Relaxed surfaces of Ba4BiInO8 (Cmmm)

Miller indices refer to the conventional cell with roughly a = 6.1 Å, b = 13.4 Å, c = 6.1 Å. A slab's termination, or an adsorbate's site, needn't be the most stable one. Unless it was free, the lattice is the bulk crystal's, which may come from another functional.

A (010) slab (8 Ba, 2 Bi, 2 In and 16 O atoms), relaxed in r2SCAN:
28
Lattice="6.0219 0 0 0 6.0256 0 0 0 26.7381" pbc="T T F"
O 0 0 7.935
O 3.011 3.013 7.926
Ba 3.011 0 8.108
Ba 0 3.013 8.122
Bi 0 0 10.028
O 1.482 1.473 10.027
O 4.54 1.473 10.027
In 3.011 3.013 10.033
O 1.482 4.553 10.027
O 4.54 4.553 10.027
Ba 3.011 0 11.965
Ba 0 3.013 12.01
O 0 0 12.162
O 3.011 3.013 12.179
O 3.011 0 14.576
O 0 3.013 14.559
Ba 3.011 3.013 14.728
Ba 0 0 14.773
Bi 3.011 0 16.711
O 1.529 1.473 16.711
O 4.493 1.473 16.711
In 0 3.013 16.705
O 1.529 4.553 16.711
O 4.493 4.553 16.711
Ba 0 0 18.63
Ba 3.011 3.013 18.616
O 3.011 0 18.804
O 0 3.013 18.812

A (111) slab (12 Ba, 3 Bi, 3 In and 24 O atoms), relaxed in r2SCAN with the first 16 atoms held:
42
Lattice="7.3103 0 0 -2.4803 8.1498 0 0 0 27.8916" pbc="T T F"
O 4.218 7.975 11.877
O 5.441 3.869 11.957
Ba 0.513 2.381 12.503
Ba -0.693 6.466 12.514
O 2.893 3.105 13.298
O 1.641 7.177 13.295
O 5.441 1.699 13.934
Bi 4.83 3.695 13.946
In 3.59 7.77 13.946
O 4.218 5.691 13.958
O 0.708 0.213 14.597
O -0.543 4.284 14.593
Ba 3.043 0.923 15.377
Ba 1.836 5.008 15.388
O 4.218 3.52 15.934
O 2.961 7.564 16.014
O 0.813 0.246 7.965
Ba 1.738 2.65 8.661
Ba 0.401 6.935 8.663
O 3.925 3.405 9.521
O 2.723 7.536 9.49
Bi 4.717 8.125 9.782
In 5.863 4.005 9.873
O 0.583 4.655 9.895
O -0.554 2.044 9.991
O 5.438 6.127 9.975
O 1.918 0.555 10.565
Ba 3.059 5.418 11.261
Ba 4.315 1.279 11.364
Ba 5.345 6.11 16.528
Ba 6.601 1.972 16.63
O 0.431 6.834 17.327
O 4.222 1.263 17.916
O 2.904 5.345 17.9
O 1.766 2.734 17.997
In 3.796 3.384 18.019
Bi 2.463 7.414 18.11
O 5.734 3.985 18.371
O 4.457 8.003 18.401
Ba 1.949 0.454 19.229
Ba 0.611 4.74 19.231
O 1.537 7.144 19.927
